Relaxed point defects in Cs2In6Ge3Te14 (P-3m1)

Each is one defect in a periodic cell, named by the atoms that it adds and removes. Nearby atoms may have rearranged, and its site needn't be the most stable one. Unless it was free, the lattice is the bulk crystal's, which may come from another functional.

Ge in place of one Te atom (Cs6Ge10In18Te41, charge +2), loosely relaxed in r2SCAN+rVV10:
75
Lattice="0 0 14.7554 12.8748 7.4333 0 0 14.8665 0" pbc="T T T"
Ge 4.339 7.463 0.044
Ge 12.848 22.236 0.041
Ge 7.947 15.171 0.232
Te 4.263 2.496 1.709
Te 0.021 2.601 1.677
Te 2.059 6.104 1.668
Te 6.621 6.24 1.747
Te 10.571 6.165 1.651
Te 4.231 10.036 1.655
Te 2.154 13.45 1.736
Te 8.701 10.244 1.789
Te 6.415 13.65 1.811
Te 12.627 17.067 1.783
Te 8.54 17.281 1.769
In 4.339 5.089 2.886
In 2.154 8.607 2.872
In 10.79 8.675 2.876
In 6.438 8.821 2.856
In 10.497 15.467 2.948
In 2.048 15.999 2.88
In 12.727 19.738 2.874
In 8.995 12.884 2.964
In 6.301 16.164 3.136
Cs 0.287 4.789 5.491
Cs 8.536 5.206 5.497
Cs 4.029 12.257 5.484
Te 6.463 8.844 5.645
Te 8.337 12.421 5.641
Te 10.642 16.222 5.624
Te 4.392 4.925 5.662
Te 2.043 8.654 5.659
Te 10.714 8.755 5.659
Te 2.253 15.994 5.652
Te 12.726 19.696 5.663
Te 6.293 16.306 5.857
Ge 4.308 7.478 6.139
Ge 8.477 14.933 6.22
Ge 12.862 22.247 6.156
Ge 4.348 7.456 8.583
Ge 0.014 14.808 8.601
Ge 8.582 14.894 8.625
Te 10.983 13.873 8.803
Te 2.136 6.197 9.139
Te 6.544 6.178 9.133
Te 12.812 9.92 9.141
Te 6.524 13.398 9.146
Te 2.27 13.63 9.146
Te 10.743 20.87 9.147
Cs 8.626 9.673 9.235
Te 4.367 9.985 9.161
Te 8.34 17.416 9.165
Cs 4.1 2.604 9.281
Cs 0.25 9.988 9.285
In 10.915 13.55 11.484
In 0.04 2.307 11.91
In 2.326 6.215 11.908
In 6.452 6.233 11.919
In 4.363 9.81 11.933
In 2.121 13.621 11.927
In 6.523 13.56 11.886
In 8.617 17.278 11.894
In 10.842 21.03 11.915
Te 8.798 12.207 12.848
Te 10.93 16.033 12.923
Te 0.055 4.924 13.001
Te 4.383 4.81 13.115
Te 2.102 8.704 13.123
Te 10.644 8.668 13.109
Te 4.346 12.36 13.147
Te 2.288 16.116 13.142
Te 6.321 16.117 13.111
Te 8.628 19.768 13.142
Te 6.613 8.728 13.159
Te 0.044 12.218 13.159
Ge 10.112 13.955 14.603

Ge in place of one Te atom (Cs6Ge10In18Te41, charge +4), loosely relaxed in r2SCAN+rVV10:
75
Lattice="0 0 14.7554 12.8748 7.4333 0 0 14.8665 0" pbc="T T T"
Ge 0.041 4.97 0.479
Te 6.379 13.559 1.524
Te 2.117 13.712 1.48
Te 8.646 17.267 1.467
Te 6.49 6.118 1.588
Te 10.631 6.189 1.556
Te 8.505 9.863 1.59
Te 4.263 9.989 1.575
Te 4.36 17.318 1.586
Te 12.872 17.425 1.586
Te 12.83 9.924 1.722
Te 10.704 13.573 1.69
Te 2.069 6.157 1.897
In 6.536 16.016 2.838
In 4.411 4.892 2.939
In 6.316 8.597 2.86
In 10.585 8.592 2.935
In 2.146 8.824 2.922
In 8.427 12.308 2.915
In 2.229 16.098 2.906
In 10.761 16.162 2.902
In 12.84 19.961 2.853
Cs 4.286 12.369 5.435
Cs 12.867 12.383 5.433
Cs 8.561 4.976 5.456
Te 2.238 1.316 5.646
Te 6.449 8.694 5.617
Te 8.641 12.278 5.648
Te 0.015 12.387 5.611
Te 6.431 16.11 5.595
Te 10.828 16.136 5.641
Te 4.27 4.865 5.686
Te 2.039 8.726 5.67
Te 10.659 8.765 5.67
Ge 0.004 0.065 6.166
Ge 4.244 7.428 6.159
Ge 8.627 14.83 6.152
Ge 0.004 0.106 8.622
Ge 4.221 7.424 8.612
Ge 8.654 14.816 8.607
Te 1.915 6.255 9.023
Te 10.758 13.381 9.05
Te 8.757 17.385 9.048
Te 0.144 2.655 9.07
Te 6.38 6.069 9.108
Te 10.617 6.322 9.082
Te 4.246 9.975 9.115
Te 2.192 13.637 9.071
Te 6.374 13.625 9.054
Cs 8.467 9.886 9.321
Cs 0.037 9.997 9.37
Cs 4.38 17.316 9.36
In 2.07 6.18 11.783
In 10.684 6.43 11.832
In 6.598 13.487 11.796
In 2.116 13.842 11.816
In 8.771 17.22 11.794
In 6.249 6.101 11.872
In 4.136 9.818 11.877
In 12.792 10.486 11.864
In 11.189 13.23 11.857
Te 4.271 12.429 13.027
Te 6.536 16.022 13.035
Te 8.588 19.786 13.01
Te 2.036 1.504 13.123
Te 4.079 4.732 13.061
Te 1.878 8.635 13.099
Te 6.384 8.633 13.083
Te 8.78 12.243 13.148
Te 10.901 15.848 13.104
Te 12.83 19.947 13.053
Te 10.719 8.95 13.161
Ge 12.865 7.518 14.578
Ge 8.635 14.805 14.558
Ge 4.282 7.438 14.7

Ge in place of one Te atom (Cs6Ge10In18Te41, charge -2), relaxed in r2SCAN+rVV10:
75
Lattice="0 0 14.7554 12.8748 7.4333 0 0 14.8665 0" pbc="T T T"
Ge 0.015 0.041 0.02
Te 4.274 9.929 1.498
Te 1.995 6.122 1.635
Te 6.506 6.083 1.665
Te 10.583 6.127 1.714
Te 0.009 9.921 1.67
Te 8.548 9.897 1.744
Te 12.87 10.02 1.698
Te 2.244 13.55 1.701
Te 10.792 13.552 1.663
Te 4.332 17.357 1.732
Te 8.611 17.509 1.749
Te 6.263 13.567 1.762
In 4.235 5.062 2.901
In 2.212 8.613 2.852
In 6.31 8.577 2.859
In 10.77 8.63 2.901
In 8.536 12.47 2.911
In 2.111 16.068 2.868
In 6.552 16.069 2.939
In 10.684 16.064 2.873
In 12.847 19.894 2.888
Cs 12.861 12.353 5.248
Cs 8.52 4.969 5.321
Cs 4.362 12.402 5.422
Te 6.399 8.681 5.623
Te 2.103 8.771 5.61
Te 2.227 16.149 5.644
Te 10.928 16.074 5.63
Te 4.16 4.907 5.677
Te 10.702 8.746 5.682
Te 8.64 12.318 5.67
Te 6.516 16.136 5.728
Te 12.857 19.799 5.676
Ge 0.022 0.036 6.229
Ge 8.727 14.854 6.324
Ge 4.198 7.426 6.411
Ge 0.08 0.073 8.677
Ge 9.043 14.788 8.774
Te 6.578 6.209 8.946
Ge 4.098 7.337 8.919
Te 0.473 6.55 8.965
Te 4.349 10.038 9.011
Te 6.726 13.491 9.143
Te 2.289 13.64 9.148
Te 8.812 17.413 9.11
Te 0.271 2.61 9.174
Te 10.684 6.316 9.151
Ge 10.828 13.026 9.178
Cs 8.509 9.781 9.388
Cs 4.647 17.18 9.351
Cs 0.037 10.326 9.453
In 1.964 6.342 11.394
In 6.364 6.18 11.695
In 4.322 9.91 11.761
In 10.675 13.48 11.782
In 10.764 6.267 11.939
In 6.578 13.649 11.899
In 2.108 13.675 11.928
In 8.67 17.255 11.877
In 0.068 2.499 11.96
Te 4.08 4.846 12.569
Te 2.073 8.73 12.939
Te 6.511 8.672 12.996
Te 6.345 16.196 12.997
Te 8.535 4.956 13.058
Te 10.663 8.785 13.111
Te 4.33 12.405 13.078
Te 10.832 16.02 13.107
Te 12.861 19.706 13.078
Te 0.071 5.008 13.159
Te 2.259 16.144 13.194
Te 8.574 12.275 13.277
Ge 4.19 7.431 14.566
Ge 8.663 14.805 14.74

Ge in place of one Te atom (Cs6Ge10In18Te41, charge -4), loosely relaxed in r2SCAN+rVV10:
75
Lattice="0 0 14.7554 12.8748 7.4333 0 0 14.8665 0" pbc="T T T"
Te 4.296 2.482 1.617
Te 8.578 9.917 1.624
Te 12.87 9.975 1.623
Te 10.775 13.601 1.624
Te 12.866 17.349 1.621
Te 6.548 6.143 1.699
Te 4.299 10.038 1.705
Te 2.246 13.564 1.699
Te 8.58 17.471 1.711
Te 2.039 6.137 1.83
Te 10.555 6.101 1.93
Te 6.265 13.54 1.924
In 4.331 4.981 2.934
In 2.181 8.702 2.931
In 6.397 8.651 2.904
In 10.75 8.678 2.94
In 0.018 12.425 2.938
In 8.591 12.418 2.941
In 2.118 16.078 2.891
In 6.473 16.116 2.942
In 10.684 16.098 2.904
Cs 4.399 12.448 5.377
Cs 8.702 19.889 5.377
Cs 0.13 5.036 5.648
Te 2.238 1.312 5.651
Te 4.51 4.687 5.685
Te 6.537 8.734 5.668
Te 2.014 8.998 5.683
Te 10.633 9.049 5.684
Te 0.232 12.128 5.689
Te 8.859 12.127 5.685
Te 10.84 16.141 5.662
Te 6.303 16.443 5.692
Ge 12.822 7.415 5.94
Ge 8.529 14.839 5.937
Ge 4.238 7.408 5.953
Ge 4.272 7.429 8.435
Ge 12.857 7.435 8.418
Ge 8.569 14.861 8.416
Te 10.653 6.156 9.027
Te 6.364 13.589 9.034
Te 6.494 6.203 9.08
Te 4.301 9.967 9.073
Te 2.174 13.588 9.065
Te 8.555 17.398 9.068
Te 2.114 6.192 9.17
Te 12.864 9.914 9.17
Te 10.722 13.639 9.18
Cs 4.237 2.476 9.437
Cs 12.836 17.291 9.441
Cs 8.607 9.931 9.464
In 4.251 9.793 11.845
In 2.025 13.643 11.837
In 6.486 13.672 11.817
In 8.53 17.238 11.839
In 10.785 21.087 11.813
In 6.315 6.226 11.851
In 1.888 6.05 12.01
In 12.84 10.162 11.998
In 10.928 13.478 12.008
Te 12.83 19.599 12.947
Te 8.555 4.946 12.997
Te 4.267 12.373 12.992
Te 6.219 16.185 12.955
Te 4.258 4.873 13.104
Te 2.053 8.691 13.103
Te 6.512 8.721 13.07
Te 10.632 8.677 13.071
Te 8.533 12.309 13.074
Te 2.153 16.099 13.132
Te 10.72 16.122 13.131
Ge 12.846 12.371 13.375
Ge 0.013 0.097 14.717
Ge 4.228 7.403 14.74
Ge 8.667 14.836 14.722

Ge in place of one Te atom (Cs6Ge10In18Te41, charge +3, atomic moments summing to 0.6 μB), relaxed in r2SCAN+rVV10:
75
Lattice="0 0 14.7554 12.8748 7.4333 0 0 14.8665 0" pbc="T T T"
Ge 0.008 4.947 0.475
Te 6.361 13.548 1.546
Te 2.169 13.67 1.512
Te 8.643 17.337 1.504
Te 6.483 6.106 1.574
Te 10.596 6.167 1.58
Te 8.507 9.863 1.596
Te 4.254 9.979 1.551
Te 4.361 17.313 1.594
Te 12.871 17.426 1.589
Te 10.735 13.578 1.733
Te 2.076 6.161 1.822
Te 12.848 9.951 1.777
In 6.307 8.588 2.835
In 6.558 16.015 2.824
In 12.842 19.977 2.832
In 4.394 4.899 2.921
In 10.597 8.58 2.922
In 2.147 8.806 2.904
In 8.433 12.322 2.907
In 2.242 16.061 2.904
In 10.743 16.188 2.9
Cs 8.578 4.967 5.429
Cs 4.285 12.388 5.413
Cs 12.856 12.379 5.409
Te 2.221 1.331 5.646
Te 6.441 8.699 5.597
Te 8.631 12.277 5.645
Te 0.017 12.382 5.598
Te 6.426 16.108 5.589
Te 10.844 16.112 5.641
Te 4.248 4.865 5.671
Te 2.032 8.713 5.654
Te 10.657 8.766 5.665
Ge 4.241 7.425 6.148
Ge 8.624 14.833 6.147
Ge 12.873 7.491 6.155
Ge 0.001 0.111 8.609
Ge 4.209 7.42 8.602
Ge 8.663 14.805 8.599
Te 1.894 6.284 9.038
Te 10.77 13.37 9.049
Te 0.151 2.66 9.059
Te 6.367 6.065 9.104
Te 10.622 6.33 9.099
Te 4.264 9.968 9.11
Te 2.179 13.646 9.095
Te 6.399 13.604 9.076
Te 8.759 17.364 9.071
Cs 8.485 9.879 9.356
Cs 0.029 10.034 9.42
Cs 4.358 17.3 9.403
In 1.988 6.133 11.812
In 6.606 13.531 11.828
In 8.769 17.202 11.826
In 6.258 6.11 11.874
In 10.716 6.422 11.858
In 4.155 9.82 11.877
In 12.808 10.453 11.863
In 11.165 13.259 11.859
In 2.091 13.846 11.851
Te 4.275 12.43 13.014
Te 6.503 16.063 13.043
Te 8.59 19.788 13.002
Te 2.079 1.524 13.099
Te 4.083 4.747 13.051
Te 1.899 8.631 13.093
Te 6.408 8.643 13.074
Te 10.692 8.961 13.112
Te 8.773 12.239 13.122
Te 10.946 15.877 13.075
Te 12.836 19.901 13.064
Ge 12.871 7.534 14.602
Ge 8.653 14.811 14.573
Ge 4.263 7.425 14.662

Ge in place of one Te atom (Cs6Ge10In18Te41, charge -1, atomic moments summing to 0.5 μB), loosely relaxed in r2SCAN+rVV10:
75
Lattice="0 0 14.7554 12.8748 7.4333 0 0 14.8665 0" pbc="T T T"
Ge 0.014 0.027 0.009
Ge 8.609 14.829 0.044
Te 4.265 9.921 1.493
Te 1.99 6.112 1.649
Te 6.468 6.102 1.61
Te 10.597 6.119 1.684
Te 0.018 9.922 1.665
Te 8.534 9.885 1.75
Te 12.869 10.018 1.675
Te 10.804 13.549 1.673
Te 2.245 13.561 1.691
Te 6.297 13.569 1.785
Te 4.334 17.356 1.752
Te 8.602 17.489 1.754
In 4.235 5.063 2.907
In 2.211 8.606 2.851
In 6.292 8.575 2.866
In 10.772 8.621 2.876
In 8.567 12.444 2.925
In 2.099 16.073 2.872
In 10.702 16.066 2.869
In 12.855 19.893 2.885
In 6.537 16.075 2.973
Cs 0.038 4.942 5.218
Cs 8.526 4.985 5.33
Cs 4.328 12.377 5.436
Te 2.207 1.3 5.648
Te 6.378 8.679 5.635
Te 10.658 8.724 5.65
Te 2.072 8.78 5.608
Te 10.965 16.041 5.628
Te 4.192 4.899 5.684
Te 8.62 12.296 5.695
Te 12.867 19.799 5.673
Te 6.54 16.169 5.758
Ge 12.87 7.478 6.193
Ge 8.74 14.844 6.246
Ge 4.169 7.425 6.387
Ge 0.005 0.091 8.638
Ge 9.005 14.777 8.677
Te 6.53 6.2 8.943
Te 0.516 6.57 8.887
Ge 4.098 7.382 8.9
Te 4.405 10.057 9.017
Te 0.06 2.648 9.134
Te 10.641 6.289 9.146
Te 2.234 13.691 9.136
Te 8.79 17.362 9.129
Te 6.811 13.367 9.161
Cs 8.483 9.692 9.44
Cs 0.003 10.362 9.418
Ge 10.912 13.286 9.405
Cs 4.66 17.092 9.357
In 2.092 6.376 11.3
In 6.383 6.184 11.698
In 4.331 9.906 11.768
In 0.047 2.497 11.936
In 10.772 6.277 11.932
In 6.613 13.624 11.914
In 2.106 13.672 11.918
In 8.652 17.247 11.901
In 10.715 13.478 12.039
Te 4.116 4.834 12.562
Te 2.045 8.737 12.853
Te 8.544 4.955 13.045
Te 6.509 8.662 13.018
Te 6.349 16.16 13.03
Te 0.207 5.023 13.111
Te 10.652 8.793 13.109
Te 4.339 12.406 13.058
Te 10.838 16.069 13.142
Te 2.253 16.158 13.144
Te 12.864 19.706 13.076
Te 8.574 12.233 13.321
Ge 4.207 7.411 14.563

Te in place of one Cs atom (Cs5Ge9In18Te43, charge +1), loosely relaxed in r2SCAN+rVV10:
75
Lattice="0 0 14.7554 12.8748 7.4333 0 0 14.8665 0" pbc="T T T"
Te 10.589 6.121 1.647
Te 12.841 9.965 1.59
Te 4.357 10.065 1.599
Te 12.869 17.397 1.627
Te 8.477 17.504 1.604
Te 4.249 2.477 1.693
Te 6.49 6.168 1.705
Te 8.599 9.884 1.688
Te 2.255 13.601 1.668
Te 6.365 13.561 1.667
Te 10.899 13.525 1.819
Te 1.958 6.066 1.859
In 2.239 8.76 2.802
In 10.606 16.202 2.78
In 2.031 1.216 2.906
In 10.799 8.599 2.907
In 6.394 8.667 2.931
In 8.542 12.384 2.947
In 6.441 16.069 2.895
In 12.861 19.947 2.852
In 4.331 4.958 2.99
Te 12.868 13.815 3.967
Cs 4.233 12.589 5.342
Cs 8.699 19.881 5.328
Te 2.011 8.352 5.567
Te 0.043 12.291 5.62
Te 10.817 15.86 5.557
Te 2.174 1.273 5.658
Te 4.622 4.832 5.727
Te 10.582 8.539 5.659
Te 6.355 8.941 5.681
Te 8.386 12.233 5.696
Te 6.387 16.168 5.665
Ge 4.349 7.364 6.187
Ge 8.521 14.774 6.177
Ge 12.859 22.274 6.155
Ge 4.294 7.412 8.625
Ge 12.863 7.426 8.592
Ge 8.569 14.835 8.617
Te 2.096 6.133 9.125
Te 6.535 6.19 9.12
Te 4.323 9.97 9.097
Te 12.86 9.973 9.098
Te 2.205 13.603 9.1
Te 6.335 13.595 9.112
Te 10.775 13.571 9.113
Te 8.478 17.393 9.089
Te 10.656 21.011 9.102
Cs 8.694 9.906 9.336
Cs 4.172 2.495 9.359
Cs 0.01 9.932 9.512
In 2.212 6.218 11.897
In 6.364 6.157 11.883
In 12.862 9.833 11.859
In 4.226 9.858 11.863
In 6.485 13.583 11.874
In 2.033 13.656 11.871
In 10.661 13.665 11.886
In 8.63 17.297 11.858
In 10.81 21.079 11.871
Te 12.861 19.639 13.045
Te 2.225 1.286 13.094
Te 4.279 4.775 13.075
Te 2.007 8.726 13.08
Te 10.62 8.71 13.078
Te 8.583 12.238 13.089
Te 4.252 12.389 13.075
Te 12.866 12.376 13.066
Te 6.404 16.107 13.144
Te 10.849 16.175 13.08
Te 8.592 19.821 13.081
Te 6.452 8.685 13.153
Ge 12.862 7.465 14.735
Ge 4.425 7.551 14.744
Ge 8.432 14.955 14.712

Te in place of one Cs atom (Cs5Ge9In18Te43, charge +3), loosely relaxed in r2SCAN+rVV10:
75
Lattice="0 0 14.7554 12.8748 7.4333 0 0 14.8665 0" pbc="T T T"
Ge 4.391 7.487 0.042
Ge 0.002 14.782 0.043
Ge 8.511 14.901 0.044
Te 2.139 6.173 1.578
Te 12.827 9.946 1.554
Te 6.376 13.583 1.645
Te 10.762 13.598 1.556
Te 10.681 21.003 1.648
Te 6.523 6.167 1.67
Te 0.009 9.92 1.682
Te 8.571 9.9 1.663
Te 4.303 9.986 1.668
Te 2.211 13.624 1.668
Te 4.292 17.341 1.684
Te 8.574 17.4 1.664
In 0.011 12.448 2.949
In 8.519 12.388 2.947
In 6.473 16.059 2.947
In 10.689 16.142 2.942
In 4.381 4.965 2.957
In 6.393 8.644 2.953
In 10.681 8.592 2.962
In 2.196 8.722 2.955
In 2.136 16.075 2.959
Te 0.006 4.947 3.15
Te 1.929 1.66 5.648
Cs 4.359 12.349 5.638
Cs 8.594 19.746 5.633
Te 4.374 4.892 5.694
Te 10.525 8.512 5.696
Te 2.068 8.625 5.686
Te 6.499 8.75 5.7
Te 8.631 12.31 5.679
Te 0.198 12.355 5.69
Te 6.346 16.1 5.694
Te 10.818 16.052 5.673
Ge 4.311 7.435 6.218
Ge 12.849 7.462 6.2
Ge 8.573 14.851 6.198
Ge 12.873 7.438 8.639
Ge 8.578 14.87 8.639
Ge 4.304 7.437 8.657
Te 2.096 6.168 9.131
Te 6.558 6.237 9.139
Te 4.398 9.99 9.143
Te 12.86 9.98 9.124
Te 2.172 13.524 9.117
Te 10.773 13.589 9.123
Te 6.299 13.707 9.138
Te 8.5 17.423 9.127
Te 10.724 20.915 9.135
Cs 4.17 2.542 9.213
Cs 0.004 9.782 9.221
Cs 8.702 9.978 9.229
In 0.003 2.395 11.886
In 6.38 6.149 11.887
In 2.221 6.23 11.896
In 10.722 6.267 11.881
In 4.235 9.875 11.891
In 6.499 13.579 11.882
In 2.156 13.718 11.868
In 10.663 13.669 11.887
In 8.669 17.304 11.876
Te 2.277 1.319 13.104
Te 4.298 4.804 13.101
Te 0 4.951 13.068
Te 2.032 8.738 13.111
Te 10.596 8.745 13.082
Te 8.584 12.235 13.083
Te 4.283 12.392 13.137
Te 10.868 16.176 13.105
Te 8.587 19.81 13.138
Te 6.385 8.635 13.266
Te 0.01 12.491 13.274
Te 6.534 16.053 13.276

Te in place of one Cs atom (Cs5Ge9In18Te43, charge -1), relaxed in r2SCAN+rVV10:
75
Lattice="0 0 14.7554 12.8748 7.4333 0 0 14.8665 0" pbc="T T T"
Ge 4.316 7.386 0.035
Ge 8.536 14.829 0.112
Te 11.156 13.822 1.367
Te 0.107 2.457 1.457
Te 10.689 21.03 1.619
Te 2.118 6.115 1.651
Te 6.612 6.092 1.691
Te 8.593 9.95 1.697
Te 0.065 9.97 1.732
Te 4.335 9.986 1.691
Te 2.352 13.547 1.658
Te 4.361 17.332 1.717
Te 8.585 17.528 1.681
Te 6.669 13.556 1.906
In 10.847 8.685 2.803
In 4.34 5.022 2.915
In 2.224 8.601 2.9
In 6.428 8.59 2.873
In 0.06 12.529 2.853
In 2.145 16.046 2.861
In 10.687 16.152 2.863
In 6.561 16.135 2.994
In 8.671 12.194 3.406
Te 11.392 12.473 3.785
Cs 8.613 4.991 5.239
Cs 3.964 12.285 5.217
Te 10.759 8.827 5.577
Te 2.303 15.953 5.62
Te 10.608 16.064 5.644
Te 12.733 19.749 5.617
Te 4.406 4.915 5.684
Te 2.141 8.723 5.671
Te 6.592 8.674 5.652
Te 6.333 16.352 5.75
Te 7.769 12.292 6.038
Ge 12.872 7.436 6.121
Ge 4.345 7.456 6.177
Ge 8.384 14.841 6.264
Ge 0.005 0.006 8.556
Ge 4.336 7.454 8.617
Ge 8.509 14.917 8.696
Te 12.863 9.988 9.049
Te 2.24 13.631 9.048
Te 2.122 6.186 9.116
Te 6.529 6.165 9.134
Te 10.672 6.169 9.082
Te 10.723 13.629 9.128
Te 4.356 9.994 9.162
Cs 4.234 2.534 9.343
Te 6.282 13.688 9.273
Te 8.519 17.443 9.266
Cs 0.009 9.876 9.43
Cs 8.619 9.964 9.371
In 0.058 2.371 11.807
In 2.111 13.615 11.832
In 2.269 6.208 11.881
In 6.425 6.232 11.912
In 4.367 9.817 11.942
In 10.678 13.683 11.901
In 10.856 21.042 11.862
In 6.493 13.669 12.018
In 8.63 17.245 12.041
Te 0.053 12.101 12.9
Te 0.035 4.914 13
Te 2.321 16.137 13.007
Te 4.343 4.805 13.095
Te 2.117 8.683 13.144
Te 6.642 8.735 13.099
Te 10.71 8.688 13.069
Te 4.28 12.363 13.138
Te 10.964 16.176 13.098
Te 8.636 19.84 13.113
Te 8.612 12.294 13.174
Te 6.372 16.149 13.272
Ge 0.083 14.884 14.693

Te in place of one Cs atom (Cs5Ge9In18Te43, charge -3), relaxed in r2SCAN+rVV10:
75
Lattice="0 0 14.7554 12.8748 7.4333 0 0 14.8665 0" pbc="T T T"
Ge 0.055 0.094 0.036
Ge 4.288 7.444 0.1
Ge 8.598 14.739 0.081
Te 10.829 13.672 1.443
Te 0.019 2.494 1.593
Te 0.055 9.912 1.638
Te 6.551 6.173 1.705
Te 4.358 10.025 1.747
Te 8.683 10.002 1.749
Te 2.23 13.623 1.71
Te 4.347 17.346 1.673
Te 8.605 17.519 1.709
Te 2.1 6.159 1.778
Te 6.7 13.472 1.857
Te 10.59 20.916 2.007
In 10.7 16.094 2.833
In 6.496 8.686 2.946
In 6.551 16.031 2.876
In 2.147 1.273 2.958
In 4.345 4.993 2.969
In 10.813 8.624 2.975
In 2.217 8.682 2.97
In 0.07 12.382 3.017
In 9.194 12.309 3.348
Te 11.671 11.896 4.959
Cs 4.061 12.654 5.155
Cs 8.68 19.616 5.356
Te 10.76 15.83 5.599
Te 6.401 16.375 5.648
Te 4.418 4.827 5.727
Te 6.767 8.543 5.705
Te 2.268 9.14 5.707
Te 10.726 9.441 5.673
Te 0.299 11.862 5.728
Te 2.229 16.147 5.699
Te 7.797 12.288 5.818
Ge 12.821 22.177 5.766
Ge 4.361 7.453 6.036
Ge 8.411 14.792 6.132
Ge 0.006 14.848 8.281
Ge 4.339 7.448 8.503
Ge 8.527 14.875 8.573
Te 0.026 2.511 9.017
Te 10.654 6.212 8.996
Te 2.213 13.638 9.045
Te 2.136 6.165 9.087
Te 4.288 9.982 9.136
Te 10.719 13.556 9.068
Te 8.552 17.419 9.121
Te 6.532 6.207 9.17
Te 6.336 13.597 9.175
Cs 4.281 2.491 9.334
Cs 8.583 9.988 9.366
Cs 12.828 17.296 9.367
In 12.845 9.809 11.777
In 2.051 13.629 11.816
In 10.65 13.694 11.84
In 10.823 21.083 11.781
In 2.241 6.248 11.852
In 6.392 6.263 11.945
In 4.315 9.843 11.913
In 8.543 17.258 11.916
In 6.464 13.722 11.951
Te 12.859 19.549 12.856
Te 0.003 4.934 12.979
Te 10.612 8.708 13.023
Te 10.88 16.205 12.982
Te 6.175 16.273 12.962
Te 2.164 1.248 13.132
Te 4.289 4.864 13.13
Te 2.063 8.72 13.118
Te 6.573 8.771 13.14
Te 8.568 12.304 13.113
Te 4.251 12.402 13.099
Te 8.628 19.84 13.06

Te in place of one Cs atom (Cs5Ge9In18Te43, charge -2, atomic moments summing to 0.6 μB), relaxed in r2SCAN+rVV10:
75
Lattice="0 0 14.7554 12.8748 7.4333 0 0 14.8665 0" pbc="T T T"
Ge 0.052 0.098 0.008
Ge 4.282 7.422 0.03
Ge 8.604 14.722 0.096
Te 10.798 13.543 1.435
Te 0.103 2.573 1.605
Te 2.117 6.153 1.633
Te 6.573 6.149 1.692
Te 10.63 6.178 1.75
Te 0.039 9.884 1.673
Te 4.349 10.062 1.705
Te 2.242 13.589 1.678
Te 4.392 17.315 1.686
Te 8.65 10.025 1.764
Te 8.716 17.561 1.846
Te 6.67 13.545 1.917
In 10.732 15.951 2.826
In 4.325 4.994 2.889
In 2.252 8.642 2.885
In 6.447 8.668 2.878
In 10.859 8.699 2.872
In 0.003 12.429 2.894
In 2.172 16.099 2.924
In 6.613 16.1 2.949
In 9.047 12.333 3.371
Cs 8.554 5.122 5.222
Cs 3.864 12.374 5.165
Te 11.397 12.124 5.256
Te 10.969 15.161 5.537
Te 10.832 9.246 5.617
Te 12.795 19.544 5.648
Te 4.316 4.852 5.658
Te 6.575 8.659 5.657
Te 2.134 8.831 5.651
Te 2.422 15.988 5.67
Te 6.62 16.546 5.709
Te 7.569 12.266 5.825
Ge 0.045 14.845 5.941
Ge 4.3 7.426 6.116
Ge 8.397 14.698 6.175
Ge 0.029 14.871 8.417
Ge 4.302 7.438 8.565
Ge 8.554 14.828 8.609
Te 0.049 2.542 9.035
Te 6.492 6.149 9.122
Te 2.096 6.166 9.104
Te 10.68 6.214 9.056
Te 4.329 9.986 9.112
Te 10.702 13.457 9.132
Te 2.232 13.622 9.069
Te 8.653 17.379 9.105
Cs 8.568 9.997 9.238
Te 6.31 13.624 9.188
Cs 4.343 17.325 9.367
Cs 0.001 9.89 9.465
In 0.026 2.404 11.798
In 10.821 6.26 11.842
In 2.088 13.652 11.847
In 2.214 6.262 11.872
In 6.41 6.269 11.901
In 4.359 9.866 11.898
In 10.662 13.696 11.889
In 6.456 13.779 11.946
In 8.609 17.254 11.904
Te 0.01 4.94 13.03
Te 0.002 12.225 12.985
Te 10.926 16.208 13.015
Te 6.226 16.327 12.965
Te 4.304 4.893 13.114
Te 2.102 8.753 13.111
Te 6.635 8.785 13.056
Te 10.658 8.764 13.058
Te 4.283 12.413 13.105
Te 8.537 12.356 13.147
Te 2.25 16.159 13.078
Te 8.622 19.838 13.051

Te in place of one In atom (Cs6Ge9In17Te43, charge +1), relaxed in r2SCAN+rVV10:
75
Lattice="0 0 14.7554 12.8748 7.4333 0 0 14.8665 0" pbc="T T T"
Ge 12.834 7.437 0.007
Ge 8.474 14.826 0.104
Te 1.986 6.141 1.63
Te 6.483 6.141 1.63
Te 10.578 6.143 1.64
Te 4.258 10.027 1.627
Te 12.835 10.043 1.643
Te 2.202 13.589 1.633
Te 12.852 17.371 1.647
Te 8.544 17.478 1.605
Te 4.278 2.489 1.67
Te 8.547 9.914 1.718
Te 6.294 13.6 1.706
Te 10.78 13.577 1.697
In 2.057 1.227 2.84
In 4.234 5.041 2.845
In 2.171 8.642 2.843
In 10.632 16.113 2.828
In 6.323 8.633 2.855
In 10.763 8.633 2.864
In 8.545 12.459 2.913
In 6.476 16.114 2.899
In 12.83 19.914 2.854
Cs 8.577 4.993 5.281
Cs 4.231 12.412 5.312
Cs 12.837 12.375 5.292
Te 2.209 1.275 5.613
Te 4.234 4.896 5.616
Te 2.07 8.714 5.623
Te 6.479 8.696 5.623
Te 10.672 8.76 5.634
Te 10.8 16.174 5.578
Te 12.808 19.791 5.63
Te 8.488 12.35 5.672
Te 6.419 16.246 5.669
Ge 4.264 7.437 6.136
Ge 12.862 7.47 6.145
Ge 8.591 14.907 6.143
Ge 4.285 7.436 8.577
Ge 12.867 7.47 8.59
Ge 8.766 14.899 8.576
Te 11.221 14.109 8.85
Te 2.107 6.104 9.096
Te 6.473 6.137 9.098
Te 4.282 9.981 9.099
Te 12.724 10.023 9.118
Te 2.27 13.744 9.109
Te 8.433 17.419 9.121
Te 10.717 20.951 9.098
Te 6.761 13.323 9.182
Cs 8.571 9.647 9.379
Cs 0.164 10.146 9.416
Cs 4.218 2.531 9.452
Te 10.548 13.526 11.799
In 6.336 6.207 11.878
In 2.203 6.269 11.857
In 4.261 9.835 11.874
In 12.796 9.796 11.882
In 6.525 13.593 11.928
In 2.075 13.712 11.882
In 8.504 17.25 11.873
In 10.769 21.08 11.874
Te 2.203 1.354 13.104
Te 4.236 4.814 13.078
Te 1.986 8.749 13.056
Te 6.507 8.717 13.073
Te 10.543 8.714 13.079
Te 4.26 12.387 13.062
Te 12.81 12.41 13.126
Te 6.292 16.102 13.097
Te 10.793 16.057 13.088
Te 12.868 19.711 13.075
Te 8.56 19.785 13.066
Te 8.486 12.212 13.428
Ge 4.255 7.437 14.75
